Relaxed structures: F-43m GaN(110) on F-43m InAs(110)

6 cells of GaN(110) on 3 of InAs(110), with [1-11] along [1-1-2]; the film is strained by −4.3% and −4.3% in the plane and +2.7% along its normal. The learned potential PET-MAD placed the film on the substrate, for up to three pairs of terminations. DFT then relaxed up to 6 Å on each side of the interface, with the rest of the substrate held and the rest of the film rigid, and the same atoms of each slab alone.

The interface (33 As, 72 Ga, 33 In and 72 N atoms), relaxed in r2SCAN+rVV10:
210
Lattice="4.3047 6.0877 0 -8.6093 6.0877 0 0 0 56" pbc="T T F"
As -2.147 1.722 7.153
As -6.452 7.81 7.153
As -2.147 7.81 7.153
In 0.003 0.433 7.885
In -4.302 6.521 7.885
In 0.003 6.521 7.885
In -2.143 3.034 9.464
In -6.447 9.122 9.464
In -2.143 9.122 9.464
As -4.296 4.554 9.587
As 0.009 4.554 9.587
As -4.296 10.642 9.587
In 0.003 0.021 11.739
As -2.148 1.553 11.68
In -4.301 6.109 11.739
In 0.003 6.109 11.739
As -6.453 7.641 11.68
As -2.148 7.641 11.68
In -2.152 3.044 13.856
In 2.152 3.044 13.856
As -4.305 4.566 13.856
As 0 4.566 13.856
In -2.152 9.132 13.856
As -4.305 10.653 13.856
In 0 0 16.009
As -2.152 1.522 16.009
In -4.305 6.088 16.009
In 0 6.088 16.009
As -6.457 7.61 16.009
As -2.152 7.61 16.009
In -2.152 3.044 18.161
In 2.152 3.044 18.161
As -4.305 4.566 18.161
As 0 4.566 18.161
In -2.152 9.132 18.161
As -4.305 10.653 18.161
In 0 0 20.313
As -2.152 1.522 20.313
In -4.305 6.088 20.313
In 0 6.088 20.313
As -6.457 7.61 20.313
As -2.152 7.61 20.313
In -2.152 3.044 22.465
In 2.152 3.044 22.465
As -4.305 4.566 22.465
As 0 4.566 22.465
In -2.152 9.132 22.465
As -4.305 10.653 22.465
As -6.409 7.532 24.531
As -2.143 1.533 24.592
In -8.597 6.084 24.619
In 0.006 6.14 24.579
In -4.243 6.027 24.681
As -2.126 7.635 24.665
In 2.063 3.201 26.436
As -0.075 4.614 26.703
As -4.22 10.499 26.675
In -2.034 2.918 26.837
In -1.966 9.186 26.818
As -4.148 4.677 26.984
As 2.033 7.076 28.512
In -4.765 6.723 28.634
As -6.955 7.952 28.596
In -4.296 12.11 28.718
In 0.11 5.113 29.298
As -2.921 8.611 29.467
Ga -2.021 2.048 30.672
N -5.028 6.138 30.748
Ga 1.038 2.771 30.823
N -0.732 3.44 30.773
N 2.018 4.391 30.751
Ga -0.432 7.047 30.829
N -3.717 11.477 30.762
Ga -6.255 4.703 30.884
N -2.335 7.447 30.894
N 0.487 8.667 30.87
Ga -4.795 9.913 30.854
Ga -3.257 5.825 31.142
Ga 0.2 0.294 32.387
Ga 1.698 5.408 32.373
N 2.724 7.011 32.354
Ga -5.457 7.29 32.41
N -7.241 7.869 32.437
Ga -4.054 3.304 32.548
Ga -1.055 4.312 32.456
N -0.124 5.967 32.487
N -4.451 8.903 32.466
N -1.583 9.955 32.549
N -2.89 4.824 32.622
Ga -2.63 8.399 32.589
Ga -1.878 1.789 34.06
Ga 1.024 2.791 34.075
N -0.784 3.341 34.103
N 2.025 4.41 34.054
Ga -6.231 4.869 34.139
N -5.109 6.397 34.091
Ga -0.429 6.857 34.136
Ga -4.787 9.922 34.092
N -3.737 11.508 34.063
Ga -3.296 5.841 34.195
N -2.255 7.417 34.163
N 0.613 8.437 34.165
Ga -1.14 4.303 35.731
Ga 1.71 5.339 35.723
Ga -8.351 6.364 35.729
N 2.757 6.924 35.726
Ga -5.461 7.376 35.735
N -7.269 7.929 35.729
N -4.416 8.96 35.727
N -1.544 9.978 35.746
Ga -4.035 3.312 35.762
N -2.956 4.867 35.779
N -0.104 5.888 35.759
Ga -2.602 8.406 35.767
Ga -1.875 1.793 37.374
Ga 0.994 2.807 37.374
N -0.818 3.366 37.374
N 2.052 4.381 37.374
Ga -6.18 4.836 37.374
Ga -3.31 5.851 37.374
N -5.123 6.41 37.374
Ga -0.441 6.866 37.374
N -2.253 7.425 37.374
N 0.617 8.439 37.374
Ga -4.745 9.909 37.374
N -3.688 11.483 37.374
Ga -4.028 3.314 39.007
Ga -1.158 4.329 39.007
N -2.971 4.888 39.007
Ga 1.712 5.344 39.007
N -0.101 5.903 39.007
Ga -8.332 6.358 39.007
N 2.769 6.918 39.007
Ga -5.463 7.373 39.007
N -7.275 7.932 39.007
Ga -2.593 8.388 39.007
N -4.405 8.947 39.007
N -1.536 9.961 39.007
Ga -1.875 1.793 40.64
Ga 0.994 2.807 40.64
N -0.818 3.366 40.64
N 2.052 4.381 40.64
Ga -6.18 4.836 40.64
Ga -3.31 5.851 40.64
N -5.123 6.41 40.64
Ga -0.441 6.866 40.64
N -2.253 7.425 40.64
N 0.617 8.439 40.64
Ga -4.745 9.909 40.64
N -3.688 11.483 40.64
Ga -4.028 3.314 42.273
Ga -1.158 4.329 42.273
N -2.971 4.888 42.273
Ga 1.712 5.344 42.273
N -0.101 5.903 42.273
Ga -8.332 6.358 42.273
N 2.769 6.918 42.273
Ga -5.463 7.373 42.273
N -7.275 7.932 42.273
Ga -2.593 8.388 42.273
N -4.405 8.947 42.273
N -1.536 9.961 42.273
Ga -1.875 1.793 43.907
Ga 0.994 2.807 43.907
N -0.818 3.366 43.907
N 2.052 4.381 43.907
Ga -6.18 4.836 43.907
Ga -3.31 5.851 43.907
N -5.123 6.41 43.907
Ga -0.441 6.866 43.907
N -2.253 7.425 43.907
N 0.617 8.439 43.907
Ga -4.745 9.909 43.907
N -3.688 11.483 43.907
Ga -4.031 3.324 45.518
Ga -1.161 4.338 45.518
N -2.974 4.896 45.542
Ga 1.709 5.353 45.518
N -0.104 5.911 45.542
Ga -8.335 6.367 45.518
N 2.766 6.926 45.542
Ga -5.466 7.382 45.518
N -7.278 7.94 45.542
Ga -2.596 8.397 45.518
N -4.409 8.955 45.542
N -1.539 9.97 45.542
Ga -1.879 1.8 47.202
Ga 0.991 2.814 47.202
N -0.818 3.362 47.159
N 2.052 4.377 47.159
Ga -6.184 4.843 47.202
Ga -3.314 5.858 47.202
N -5.122 6.406 47.159
Ga -0.444 6.873 47.202
N -2.252 7.421 47.159
N 0.617 8.435 47.159
Ga -4.749 9.917 47.202
N -3.687 11.479 47.159
Ga 0.209 0.459 48.616
Ga -4.096 3.503 48.616
Ga -1.226 4.518 48.616
Ga 1.644 5.532 48.616
Ga -5.531 7.561 48.616
Ga -2.661 8.576 48.616
N 1.322 1.877 48.863
N -2.983 4.921 48.863
N -0.113 5.935 48.863
N 2.757 6.95 48.863
N -4.418 8.979 48.863
N -1.548 9.994 48.863

The strained slab of F-43m GaN(110) alone (72 Ga and 72 N atoms), relaxed in r2SCAN+rVV10:
144
Lattice="4.3047 6.0877 0 -8.6093 6.0877 0 0 0 32" pbc="T T F"
N -0.814 3.391 6.951
N 2.056 4.406 6.951
N -5.119 6.435 6.95
N -2.249 7.45 6.951
N 0.621 8.465 6.951
N -3.683 11.508 6.95
Ga -1.926 1.97 7.191
Ga 0.944 2.985 7.191
Ga -6.23 5.014 7.191
Ga -3.361 6.028 7.191
Ga -0.491 7.043 7.191
Ga -4.795 10.087 7.191
Ga -4.013 3.308 8.615
Ga -1.143 4.323 8.615
Ga 1.727 5.338 8.615
Ga -8.317 6.352 8.615
Ga -5.448 7.367 8.615
Ga -2.578 8.381 8.615
N -2.952 4.873 8.656
N -0.082 5.888 8.656
N 2.788 6.902 8.656
N -7.256 7.917 8.656
N -4.387 8.931 8.656
N -1.517 9.946 8.656
Ga -1.861 1.787 10.299
Ga 1.009 2.802 10.299
N -0.804 3.363 10.28
N 2.066 4.378 10.28
Ga -6.165 4.831 10.298
Ga -3.296 5.846 10.299
N -5.108 6.407 10.28
Ga -0.426 6.86 10.299
N -2.238 7.421 10.28
N 0.631 8.436 10.28
Ga -4.731 9.904 10.299
N -3.673 11.48 10.28
Ga -4.011 3.303 11.913
Ga -1.141 4.318 11.913
N -2.954 4.878 11.92
Ga 1.728 5.333 11.913
N -0.084 5.893 11.92
Ga -8.316 6.347 11.913
N 2.786 6.908 11.92
Ga -5.446 7.362 11.913
N -7.258 7.922 11.92
Ga -2.576 8.376 11.913
N -4.388 8.937 11.92
N -1.519 9.951 11.92
Ga -1.859 1.784 13.547
Ga 1.011 2.799 13.547
N -0.802 3.358 13.547
N 2.068 4.372 13.547
Ga -6.164 4.828 13.547
Ga -3.294 5.842 13.547
N -5.106 6.402 13.547
Ga -0.424 6.857 13.547
N -2.237 7.416 13.547
N 0.633 8.431 13.547
Ga -4.729 9.901 13.547
N -3.672 11.475 13.547
Ga -4.011 3.306 15.18
Ga -1.142 4.32 15.18
N -2.954 4.88 15.18
Ga 1.728 5.335 15.18
N -0.084 5.894 15.18
Ga -8.316 6.35 15.18
N 2.785 6.909 15.18
Ga -5.446 7.364 15.18
N -7.259 7.923 15.18
Ga -2.576 8.379 15.18
N -4.389 8.938 15.18
N -1.519 9.953 15.18
Ga -1.859 1.784 16.813
Ga 1.011 2.799 16.813
N -0.802 3.358 16.813
N 2.068 4.372 16.813
Ga -6.164 4.828 16.813
Ga -3.294 5.842 16.813
N -5.106 6.402 16.813
Ga -0.424 6.857 16.813
N -2.237 7.416 16.813
N 0.633 8.431 16.813
Ga -4.729 9.901 16.813
N -3.672 11.475 16.813
Ga -4.011 3.306 18.446
Ga -1.142 4.32 18.446
N -2.954 4.88 18.446
Ga 1.728 5.335 18.446
N -0.084 5.894 18.446
Ga -8.316 6.35 18.446
N 2.785 6.909 18.446
Ga -5.446 7.364 18.446
N -7.259 7.923 18.446
Ga -2.576 8.379 18.446
N -4.389 8.938 18.446
N -1.519 9.953 18.446
Ga -1.859 1.784 20.079
Ga 1.011 2.799 20.079
N -0.802 3.358 20.079
N 2.068 4.372 20.079
Ga -6.164 4.828 20.079
Ga -3.294 5.842 20.079
N -5.106 6.402 20.079
Ga -0.424 6.857 20.079
N -2.237 7.416 20.079
N 0.633 8.431 20.079
Ga -4.729 9.901 20.079
N -3.672 11.475 20.079
Ga -4.014 3.315 21.691
Ga -1.145 4.329 21.691
N -2.957 4.888 21.715
Ga 1.725 5.344 21.691
N -0.088 5.903 21.715
Ga -8.319 6.359 21.691
N 2.782 6.917 21.715
Ga -5.449 7.373 21.691
N -7.262 7.932 21.715
Ga -2.579 8.388 21.691
N -4.392 8.946 21.715
N -1.523 9.961 21.715
N -0.801 3.353 23.331
N 2.069 4.368 23.331
N -5.106 6.397 23.331
N -2.236 7.412 23.331
N 0.634 8.427 23.331
N -3.671 11.47 23.331
Ga -1.863 1.791 23.375
Ga 1.007 2.806 23.375
Ga -6.167 4.835 23.375
Ga -3.297 5.849 23.375
Ga -0.428 6.864 23.375
Ga -4.732 9.908 23.375
Ga 0.225 0.45 24.789
Ga -4.08 3.494 24.789
Ga -1.21 4.509 24.789
Ga 1.66 5.524 24.789
Ga -5.514 7.553 24.789
Ga -2.645 8.567 24.789
N -2.967 4.912 25.036
N -0.097 5.927 25.036
N 2.773 6.941 25.036
N -7.271 7.956 25.036
N -4.401 8.97 25.036
N -1.532 9.985 25.036
